Relaxed structures: Y2CuGeBi

One point defect at a time was put into Y2CuGeBi: Cu vacancy; Bi-on-Cu antisite; Y vacancy. The perfect cell has 30 atoms. Its lattice was held, and the atoms relaxed.

Y2CuGeBi (P63/mmc), relaxed in r2SCAN:
{"group": "P6_3/mmc", "cell": {"a": 4.268, "c": 15.096}, "sites": [["Bi", "2a", 0, 0, 0], ["Cu", "2b", 0, 0, 0.25], ["Ge", "2d", "1/3", "2/3", 0.75], ["Y", "4f", "1/3", "2/3", 0.126]]}

Y2CuGeBi (P63/mmc), relaxed in PBEsol:
{"group": "P6_3/mmc", "cell": {"a": 4.229, "c": 14.855}, "sites": [["Bi", "2a", 0, 0, 0], ["Cu", "2b", 0, 0, 0.25], ["Ge", "2d", "1/3", "2/3", 0.75], ["Y", "4f", "1/3", "2/3", 0.1263]]}

Y2CuGeBi (P63/mmc), relaxed in r2SCAN+SOC:
{"group": "P6_3/mmc", "cell": {"a": 4.26, "c": 15.106}, "sites": [["Bi", "2a", 0, 0, 0], ["Cu", "2b", 0, 0, 0.25], ["Ge", "2d", "1/3", "2/3", 0.75], ["Y", "4f", "1/3", "2/3", 0.1261]]}

A neutral Cu vacancy in Y2CuGeBi (P63/mmc), 30-atom cell, relaxed in r2SCAN:
{"group": "P-62m", "cell": {"a": 7.392, "c": 15.096}, "sites": [["Bi", "2e", 0, 0, 0.2497], ["Bi", "4h", "1/3", "2/3", 0.2518], ["Cu", "1a", 0, 0, 0], ["Cu", "2c", "1/3", "2/3", 0], ["Cu", "2d", "1/3", "2/3", 0.5], ["Ge", "3f", 0, 0.6671, 0], ["Ge", "3g", 0, 0.3367, 0.5], ["Y", "6i", 0, 0.3349, 0.1248], ["Y", "6i", 0, 0.6734, 0.379]]}

A neutral Cu vacancy in Y2CuGeBi (P63/mmc), 30-atom cell, relaxed in PBEsol:
{"group": "P-62m", "cell": {"a": 7.325, "c": 14.855}, "sites": [["Bi", "2e", 0, 0, 0.2493], ["Bi", "4h", "1/3", "2/3", 0.2519], ["Cu", "1a", 0, 0, 0], ["Cu", "2c", "1/3", "2/3", 0], ["Cu", "2d", "1/3", "2/3", 0.5], ["Ge", "3f", 0, 0.6671, 0], ["Ge", "3g", 0, 0.3345, 0.5], ["Y", "6i", 0, 0.3351, 0.1242], ["Y", "6i", 0, 0.6733, 0.3791]]}

A neutral Bi-on-Cu antisite in Y2CuGeBi (P63/mmc), 30-atom cell, relaxed in r2SCAN:
{"group": "P-62m", "cell": {"a": 7.392, "c": 15.096}, "sites": [["Bi", "1b", 0, 0, 0.5], ["Bi", "2e", 0, 0, 0.2411], ["Bi", "4h", "1/3", "2/3", 0.2461], ["Cu", "1a", 0, 0, 0], ["Cu", "2c", "1/3", "2/3", 0], ["Cu", "2d", "1/3", "2/3", 0.5], ["Ge", "3f", 0, 0.6666, 0], ["Ge", "3g", 0, 0.3744, 0.5], ["Y", "6i", 0, 0.3356, 0.1218], ["Y", "6i", 0, 0.6693, 0.3671]]}

A neutral Bi-on-Cu antisite in Y2CuGeBi (P63/mmc), 30-atom cell, relaxed in PBEsol:
{"group": "P-62m", "cell": {"a": 7.325, "c": 14.855}, "sites": [["Bi", "1b", 0, 0, 0.5], ["Bi", "2e", 0, 0, 0.241], ["Bi", "4h", "1/3", "2/3", 0.2459], ["Cu", "1a", 0, 0, 0], ["Cu", "2c", "1/3", "2/3", 0], ["Cu", "2d", "1/3", "2/3", 0.5], ["Ge", "3f", 0, 0.6669, 0], ["Ge", "3g", 0, 0.3725, 0.5], ["Y", "6i", 0, 0.3357, 0.1216], ["Y", "6i", 0, 0.6689, 0.3673]]}

A neutral Y vacancy in Y2CuGeBi (P63/mmc), 30-atom cell, relaxed in r2SCAN:
{"group": "P31m", "cell": {"a": 7.392, "c": 15.096}, "sites": [["Bi", "3c", 0, 0.6685, 0.0004], ["Bi", "3c", 0, 0.6873, 0.4928], ["Cu", "3c", 0, 0.6669, 0.7465], ["Cu", "3c", 0, 0.6717, 0.2626], ["Ge", "1a", 0, 0, 0.7477], ["Ge", "2b", "1/3", "2/3", 0.7476], ["Ge", "3c", 0, 0.3379, 0.2482], ["Y", "1a", 0, 0, 0.1352], ["Y", "2b", "1/3", "2/3", 0.1282], ["Y", "2b", "1/3", "2/3", 0.3766], ["Y", "3c", 0, 0.3337, 0.8737], ["Y", "3c", 0, 0.3372, 0.622]]}

A neutral Y vacancy in Y2CuGeBi (P63/mmc), 30-atom cell, relaxed in PBEsol:
{"group": "P31m", "cell": {"a": 7.325, "c": 14.855}, "sites": [["Bi", "3c", 0, 0.6685, 0.0007], ["Bi", "3c", 0, 0.6959, 0.4891], ["Cu", "3c", 0, 0.6675, 0.7473], ["Cu", "3c", 0, 0.6722, 0.2661], ["Ge", "1a", 0, 0, 0.7456], ["Ge", "2b", "1/3", "2/3", 0.7463], ["Ge", "3c", 0, 0.3372, 0.2488], ["Y", "1a", 0, 0, 0.136], ["Y", "2b", "1/3", "2/3", 0.1298], ["Y", "2b", "1/3", "2/3", 0.3759], ["Y", "3c", 0, 0.3337, 0.8731], ["Y", "3c", 0, 0.3406, 0.6218]]}

A neutral Y vacancy in Y2CuGeBi (P63/mmc), 30-atom cell, relaxed in r2SCAN+SOC:
{"group": "P31m", "cell": {"a": 7.379, "c": 15.106}, "sites": [["Bi", "3c", 0, 0.6689, 0.0004], ["Bi", "3c", 0, 0.6853, 0.4937], ["Cu", "3c", 0, 0.667, 0.7466], ["Cu", "3c", 0, 0.671, 0.2603], ["Ge", "1a", 0, 0, 0.7481], ["Ge", "2b", "1/3", "2/3", 0.7481], ["Ge", "3c", 0, 0.3375, 0.2482], ["Y", "1a", 0, 0, 0.1365], ["Y", "2b", "1/3", "2/3", 0.1287], ["Y", "2b", "1/3", "2/3", 0.3746], ["Y", "3c", 0, 0.334, 0.8736], ["Y", "3c", 0, 0.3366, 0.6236]]}
